Relaxed structures from a DFT study of CH3CH2CH2 adsorbed on Co/Si-terminated CoSi(100)

They can include metastable forms and reference structures, such as a clean host or a free molecule. Learned potentials proposed many of the starting structures, and made any amorphous part.

A slab (C3Co48H7Si48), relaxed in rev-vdW-DF2 with the first 48 atoms held:
106
Lattice="12.4992 0 0 -3.1248 9.3744 0 0 0 25" pbc="T T F"
Co 0 2.219 6
Co 6.25 2.219 6
Co 3.125 5.344 6
Co 9.374 5.344 6
Co 0 8.469 6
Co 6.25 8.469 6
Si 0.983 0 6.055
Si 7.232 0 6.055
Si 4.107 3.125 6.055
Si 10.357 3.125 6.055
Si 0.983 6.25 6.055
Si 7.232 6.25 6.055
Si 4.687 0.58 6.874
Si 10.937 0.58 6.874
Co 2.468 1.562 6.929
Co 8.718 1.562 6.929
Si 1.562 3.704 6.874
Si 7.812 3.704 6.874
Co -0.657 4.687 6.929
Co 5.593 4.687 6.929
Si -1.562 6.829 6.874
Si 4.687 6.829 6.874
Co 2.468 7.812 6.929
Co 8.718 7.812 6.929
Co 4.687 2.468 8.21
Co 10.937 2.468 8.21
Co 1.562 5.593 8.21
Co 7.812 5.593 8.21
Co -1.562 8.718 8.21
Co 4.687 8.718 8.21
Si 0.58 1.562 8.264
Si 6.829 1.562 8.264
Si 3.704 4.687 8.264
Si 9.954 4.687 8.264
Si 0.58 7.812 8.264
Si 6.829 7.812 8.264
Co 5.344 0 9.139
Co 11.594 0 9.139
Si 3.125 0.983 9.084
Si 9.374 0.983 9.084
Co 2.219 3.125 9.139
Co 8.469 3.125 9.139
Si 0 4.107 9.084
Si 6.25 4.107 9.084
Co -0.906 6.25 9.139
Co 5.344 6.25 9.139
Si 3.125 7.232 9.084
Si 9.374 7.232 9.084
Co 0.014 2.215 10.424
Co 6.267 2.222 10.43
Co 3.134 5.343 10.425
Co 9.393 5.34 10.415
Co 0.011 8.466 10.427
Co 6.26 8.469 10.431
Si 4.111 3.124 10.489
Si 10.362 3.122 10.488
Si 7.23 6.249 10.482
Si 0.982 6.252 10.492
Si -2.141 9.371 10.494
Si 4.11 9.372 10.495
Si 4.694 0.569 11.303
Si 10.95 0.566 11.302
Co 2.483 1.538 11.309
Co 8.734 1.542 11.329
Si 1.565 3.696 11.3
Si 7.833 3.689 11.302
Co -0.639 4.66 11.308
Si -1.558 6.817 11.302
Si 4.702 6.824 11.319
Co 2.485 7.791 11.313
Co 8.732 7.784 11.306
Co 5.609 4.658 11.35
Co 4.731 2.477 12.599
Co 10.993 2.484 12.604
Co 1.6 5.622 12.613
Co 7.849 5.595 12.568
Co -1.522 8.732 12.612
Co 4.726 8.758 12.622
Si 0.614 1.54 12.845
Si 3.709 4.669 12.78
Si 9.974 4.665 12.828
Si 0.602 7.796 12.846
Si 6.846 1.555 12.851
Si 6.85 7.775 12.851
Co 8.489 3.049 13.434
Co 2.211 3.077 13.407
Co -0.922 6.193 13.408
Co 5.312 6.201 13.44
Co 2.206 9.323 13.418
Co 8.465 9.313 13.405
Si 3.215 0.95 13.468
Si 9.489 0.928 13.464
Si 6.361 4.044 13.524
Si 0.097 4.07 13.469
Si 3.213 7.205 13.467
Si 9.456 7.174 13.46
H 8.649 3.453 15.262
C 5.94 4.686 15.302
H 5.397 5.692 15.295
H 5.2 3.999 15.746
H 7.794 5.687 15.794
C 8.066 3.591 16.224
C 7.195 4.841 16.17
H 7.49 2.674 16.408
H 8.858 3.674 16.985
H 6.892 5.106 17.199

A slab (C3Co48H7Si48), relaxed in rev-vdW-DF2 with the first 48 atoms held:
106
Lattice="12.4992 0 0 -3.1248 9.3744 0 0 0 25" pbc="T T F"
Co 0 2.219 6
Co 6.25 2.219 6
Co 3.125 5.344 6
Co 9.374 5.344 6
Co 0 8.469 6
Co 6.25 8.469 6
Si 0.983 0 6.055
Si 7.232 0 6.055
Si 4.107 3.125 6.055
Si 10.357 3.125 6.055
Si 0.983 6.25 6.055
Si 7.232 6.25 6.055
Si 4.687 0.58 6.874
Si 10.937 0.58 6.874
Co 2.468 1.562 6.929
Co 8.718 1.562 6.929
Si 1.562 3.704 6.874
Si 7.812 3.704 6.874
Co -0.657 4.687 6.929
Co 5.593 4.687 6.929
Si -1.562 6.829 6.874
Si 4.687 6.829 6.874
Co 2.468 7.812 6.929
Co 8.718 7.812 6.929
Co 4.687 2.468 8.21
Co 10.937 2.468 8.21
Co 1.562 5.593 8.21
Co 7.812 5.593 8.21
Co -1.562 8.718 8.21
Co 4.687 8.718 8.21
Si 0.58 1.562 8.264
Si 6.829 1.562 8.264
Si 3.704 4.687 8.264
Si 9.954 4.687 8.264
Si 0.58 7.812 8.264
Si 6.829 7.812 8.264
Co 5.344 0 9.139
Co 11.594 0 9.139
Si 3.125 0.983 9.084
Si 9.374 0.983 9.084
Co 2.219 3.125 9.139
Co 8.469 3.125 9.139
Si 0 4.107 9.084
Si 6.25 4.107 9.084
Co -0.906 6.25 9.139
Co 5.344 6.25 9.139
Si 3.125 7.232 9.084
Si 9.374 7.232 9.084
Co 0.009 2.214 10.426
Co 6.261 2.221 10.429
Co 9.392 5.342 10.422
Co 3.14 5.351 10.426
Co 0.012 8.467 10.426
Co 6.261 8.463 10.421
Si 0.982 -0.001 10.493
Si 4.109 3.131 10.493
Si 10.358 3.12 10.493
Si 0.985 6.253 10.491
Si 7.236 6.25 10.486
Si 4.103 9.362 10.501
Si 4.691 0.588 11.289
Si 10.941 0.566 11.302
Co 2.48 1.544 11.307
Co 8.733 1.527 11.308
Si 1.565 3.693 11.299
Si 7.835 3.691 11.294
Co -0.644 4.662 11.308
Co 5.612 4.671 11.324
Si -1.554 6.823 11.302
Si 4.699 6.813 11.32
Co 8.736 7.785 11.307
Co 2.487 7.774 11.357
Co 4.731 2.525 12.617
Co 10.978 2.48 12.614
Co 1.602 5.594 12.587
Co 7.88 5.61 12.594
Co -1.521 8.746 12.613
Co 4.714 8.706 12.611
Si 0.603 1.545 12.847
Si 6.87 1.541 12.849
Si 3.713 4.701 12.837
Si 9.997 4.669 12.848
Si 0.603 7.798 12.813
Si 6.851 7.784 12.826
Co 2.193 9.373 13.349
Co 2.207 3.077 13.411
Co 8.481 3.067 13.397
Si 6.382 4.043 13.439
Co -0.906 6.203 13.407
Co 5.385 6.155 13.44
Co 8.454 9.316 13.408
Si 9.456 0.919 13.464
Si 3.219 0.962 13.452
Si 0.091 4.073 13.467
Si 9.474 7.195 13.469
Si 3.222 7.186 13.626
H 5.569 5.88 15.196
C 2.829 7.173 15.524
H 1.76 6.94 15.65
H 2.987 8.209 15.882
H 3.427 5.167 16.085
C 5.192 6.411 16.131
H 5.484 7.469 16.093
C 3.696 6.209 16.335
H 5.792 5.905 16.904
H 3.464 6.338 17.408

A slab (C3Co48H7Si48), relaxed in rev-vdW-DF2 with the first 48 atoms held:
106
Lattice="12.4992 0 0 -3.1248 9.3744 0 0 0 25" pbc="T T F"
Co 0 2.219 6
Co 6.25 2.219 6
Co 3.125 5.344 6
Co 9.374 5.344 6
Co 0 8.469 6
Co 6.25 8.469 6
Si 0.983 0 6.055
Si 7.232 0 6.055
Si 4.107 3.125 6.055
Si 10.357 3.125 6.055
Si 0.983 6.25 6.055
Si 7.232 6.25 6.055
Si 4.687 0.58 6.874
Si 10.937 0.58 6.874
Co 2.468 1.562 6.929
Co 8.718 1.562 6.929
Si 1.562 3.704 6.874
Si 7.812 3.704 6.874
Co -0.657 4.687 6.929
Co 5.593 4.687 6.929
Si -1.562 6.829 6.874
Si 4.687 6.829 6.874
Co 2.468 7.812 6.929
Co 8.718 7.812 6.929
Co 4.687 2.468 8.21
Co 10.937 2.468 8.21
Co 1.562 5.593 8.21
Co 7.812 5.593 8.21
Co -1.562 8.718 8.21
Co 4.687 8.718 8.21
Si 0.58 1.562 8.264
Si 6.829 1.562 8.264
Si 3.704 4.687 8.264
Si 9.954 4.687 8.264
Si 0.58 7.812 8.264
Si 6.829 7.812 8.264
Co 5.344 0 9.139
Co 11.594 0 9.139
Si 3.125 0.983 9.084
Si 9.374 0.983 9.084
Co 2.219 3.125 9.139
Co 8.469 3.125 9.139
Si 0 4.107 9.084
Si 6.25 4.107 9.084
Co -0.906 6.25 9.139
Co 5.344 6.25 9.139
Si 3.125 7.232 9.084
Si 9.374 7.232 9.084
Co 0.018 2.216 10.422
Co 6.266 2.225 10.427
Co 3.136 5.342 10.426
Co 9.387 5.338 10.421
Co 0.01 8.465 10.426
Co 6.261 8.471 10.43
Si 7.234 0.006 10.495
Si 4.111 3.127 10.491
Si 10.362 3.124 10.484
Si 0.982 6.249 10.492
Si 7.228 6.24 10.497
Si -2.141 9.37 10.493
Si 4.69 0.57 11.3
Si 10.959 0.565 11.296
Co 2.482 1.538 11.308
Co 8.736 1.547 11.329
Si 1.57 3.697 11.303
Si 7.826 3.688 11.32
Co -0.637 4.66 11.305
Si -1.558 6.816 11.301
Si 4.692 6.836 11.293
Co 2.481 7.793 11.306
Co 8.733 7.777 11.308
Co 5.612 4.649 11.356
Co 4.729 2.474 12.592
Co 11.005 2.483 12.593
Co 1.603 5.62 12.612
Co 7.839 5.587 12.603
Co -1.522 8.729 12.613
Co 4.729 8.774 12.619
Si 0.622 1.542 12.847
Si 6.839 1.572 12.842
Si 3.723 4.668 12.804
Si 9.975 4.66 12.814
Si 0.602 7.794 12.847
Si 6.865 7.79 12.852
Si 9.507 0.918 13.449
Co 8.516 3.027 13.445
Co 2.216 3.077 13.41
Co -0.922 6.19 13.406
Co 5.316 6.24 13.356
Co 2.206 9.325 13.408
Co 8.48 9.314 13.4
Si 3.216 0.948 13.466
Si 0.098 4.07 13.468
Si 3.217 7.208 13.451
Si 9.455 7.167 13.465
Si 6.361 4.06 13.61
H 8.927 3.491 15.116
C 6.019 4.117 15.516
H 5.278 4.91 15.732
H 5.532 3.158 15.773
H 7.946 2.253 16.072
C 8.355 3.272 16.078
H 7.713 5.331 16.112
C 7.293 4.333 16.331
H 9.177 3.309 16.81
H 7.041 4.33 17.406

A slab (C3Co48H7Si48), relaxed in rev-vdW-DF2 with the first 48 atoms held:
106
Lattice="12.4992 0 0 -3.1248 9.3744 0 0 0 25" pbc="T T F"
Co 0 2.219 6
Co 6.25 2.219 6
Co 3.125 5.344 6
Co 9.374 5.344 6
Co 0 8.469 6
Co 6.25 8.469 6
Si 0.983 0 6.055
Si 7.232 0 6.055
Si 4.107 3.125 6.055
Si 10.357 3.125 6.055
Si 0.983 6.25 6.055
Si 7.232 6.25 6.055
Si 4.687 0.58 6.874
Si 10.937 0.58 6.874
Co 2.468 1.562 6.929
Co 8.718 1.562 6.929
Si 1.562 3.704 6.874
Si 7.812 3.704 6.874
Co -0.657 4.687 6.929
Co 5.593 4.687 6.929
Si -1.562 6.829 6.874
Si 4.687 6.829 6.874
Co 2.468 7.812 6.929
Co 8.718 7.812 6.929
Co 4.687 2.468 8.21
Co 10.937 2.468 8.21
Co 1.562 5.593 8.21
Co 7.812 5.593 8.21
Co -1.562 8.718 8.21
Co 4.687 8.718 8.21
Si 0.58 1.562 8.264
Si 6.829 1.562 8.264
Si 3.704 4.687 8.264
Si 9.954 4.687 8.264
Si 0.58 7.812 8.264
Si 6.829 7.812 8.264
Co 5.344 0 9.139
Co 11.594 0 9.139
Si 3.125 0.983 9.084
Si 9.374 0.983 9.084
Co 2.219 3.125 9.139
Co 8.469 3.125 9.139
Si 0 4.107 9.084
Si 6.25 4.107 9.084
Co -0.906 6.25 9.139
Co 5.344 6.25 9.139
Si 3.125 7.232 9.084
Si 9.374 7.232 9.084
Co 0.013 2.218 10.429
Co 6.268 2.215 10.419
Co 3.138 5.348 10.425
Co 9.384 5.339 10.426
Co 0.011 8.467 10.417
Co 6.262 8.467 10.427
Si 0.983 0.001 10.496
Si 7.235 0.001 10.488
Si 4.111 3.124 10.474
Si 10.357 3.122 10.495
Si 0.987 6.247 10.49
Si 7.234 6.248 10.494
Si 4.695 0.559 11.319
Si 10.943 0.572 11.305
Co 2.477 1.537 11.325
Co 8.731 1.535 11.315
Si 1.576 3.697 11.31
Si 7.815 3.692 11.304
Co -0.641 4.664 11.309
Co 5.608 4.664 11.298
Si -1.56 6.82 11.3
Si 4.696 6.82 11.305
Co 2.483 7.8 11.334
Co 8.736 7.787 11.311
Co 4.722 2.475 12.558
Co 10.983 2.492 12.616
Co 1.609 5.615 12.612
Co 7.854 5.61 12.613
Co -1.506 8.738 12.611
Co 4.73 8.739 12.61
Si 6.839 1.528 12.848
Si 3.74 4.659 12.841
Si 9.977 4.668 12.843
Si 0.597 7.777 12.786
Si 6.858 7.794 12.841
Si 0.607 1.543 12.853
Co 2.218 3.07 13.42
Co 8.45 3.07 13.409
Co -0.917 6.195 13.409
Co 5.34 6.193 13.404
Co 8.46 9.322 13.41
Si 3.216 0.945 13.529
Si 9.469 0.947 13.473
Si 0.093 4.076 13.458
Si 6.326 4.054 13.459
Si 3.234 7.178 13.491
Si 9.472 7.197 13.469
Co 2.223 9.268 13.483
H 1.894 9.348 15.232
C 3.996 0.527 15.263
H 2.65 3.108 15.359
H 4.993 2.393 15.714
H 0.218 9.146 15.732
C 4.198 1.763 16.146
C 2.932 2.593 16.32
H 2.068 1.986 16.627
H 3.072 3.407 17.047
H 4.559 1.441 17.139

A slab (C3Co48H7Si48), relaxed in rev-vdW-DF2 with the first 48 atoms held:
106
Lattice="12.4992 0 0 -3.1248 9.3744 0 0 0 25" pbc="T T F"
Co 0 2.219 6
Co 6.25 2.219 6
Co 3.125 5.344 6
Co 9.374 5.344 6
Co 0 8.469 6
Co 6.25 8.469 6
Si 0.983 0 6.055
Si 7.232 0 6.055
Si 4.107 3.125 6.055
Si 10.357 3.125 6.055
Si 0.983 6.25 6.055
Si 7.232 6.25 6.055
Si 4.687 0.58 6.874
Si 10.937 0.58 6.874
Co 2.468 1.562 6.929
Co 8.718 1.562 6.929
Si 1.562 3.704 6.874
Si 7.812 3.704 6.874
Co -0.657 4.687 6.929
Co 5.593 4.687 6.929
Si -1.562 6.829 6.874
Si 4.687 6.829 6.874
Co 2.468 7.812 6.929
Co 8.718 7.812 6.929
Co 4.687 2.468 8.21
Co 10.937 2.468 8.21
Co 1.562 5.593 8.21
Co 7.812 5.593 8.21
Co -1.562 8.718 8.21
Co 4.687 8.718 8.21
Si 0.58 1.562 8.264
Si 6.829 1.562 8.264
Si 3.704 4.687 8.264
Si 9.954 4.687 8.264
Si 0.58 7.812 8.264
Si 6.829 7.812 8.264
Co 5.344 0 9.139
Co 11.594 0 9.139
Si 3.125 0.983 9.084
Si 9.374 0.983 9.084
Co 2.219 3.125 9.139
Co 8.469 3.125 9.139
Si 0 4.107 9.084
Si 6.25 4.107 9.084
Co -0.906 6.25 9.139
Co 5.344 6.25 9.139
Si 3.125 7.232 9.084
Si 9.374 7.232 9.084
Co 0.012 2.218 10.428
Co 6.262 2.213 10.427
Co 3.143 5.349 10.43
Co 9.387 5.341 10.426
Co 0.009 8.467 10.422
Co 6.266 8.466 10.419
Si 0.982 0.003 10.491
Si 4.11 3.12 10.49
Si 10.357 3.123 10.495
Si 0.99 6.25 10.489
Si 7.234 6.247 10.493
Si 4.105 9.369 10.493
Si 4.703 0.571 11.317
Si 10.942 0.569 11.303
Co 2.483 1.544 11.31
Co 8.732 1.533 11.31
Si 1.57 3.697 11.305
Si 7.822 3.69 11.302
Co -0.641 4.665 11.31
Co 5.614 4.652 11.309
Si -1.559 6.821 11.301
Si 4.703 6.811 11.302
Co 8.735 7.786 11.312
Co 2.491 7.782 11.358
Co 4.726 2.505 12.611
Co 10.979 2.486 12.613
Co 1.613 5.607 12.599
Co 7.869 5.609 12.608
Co 4.724 8.717 12.591
Co -1.522 8.75 12.609
Si 6.845 1.528 12.844
Si 0.606 1.552 12.845
Si 9.991 4.667 12.849
Si 0.586 7.795 12.757
Si 6.855 7.798 12.84
Si 3.729 4.689 12.853
Co 2.21 3.079 13.419
Co 8.461 3.064 13.405
Co -0.908 6.206 13.409
Co 5.37 6.186 13.39
Co 8.461 9.321 13.407
Si 9.459 0.931 13.464
Si 3.21 0.96 13.466
Si 0.094 4.082 13.469
Si 6.354 4.06 13.463
Si 9.478 7.197 13.472
Co 2.184 9.328 13.451
Si 3.246 7.172 13.59
H 2.309 9.033 15.215
C 2.674 7.935 15.291
H 0.751 6.958 15.511
H 3.621 8.064 15.844
H 2.498 5.185 15.885
C 1.644 7.175 16.13
C 2.204 5.873 16.694
H 1.291 7.823 16.952
H 1.459 5.358 17.317
H 3.095 6.061 17.314
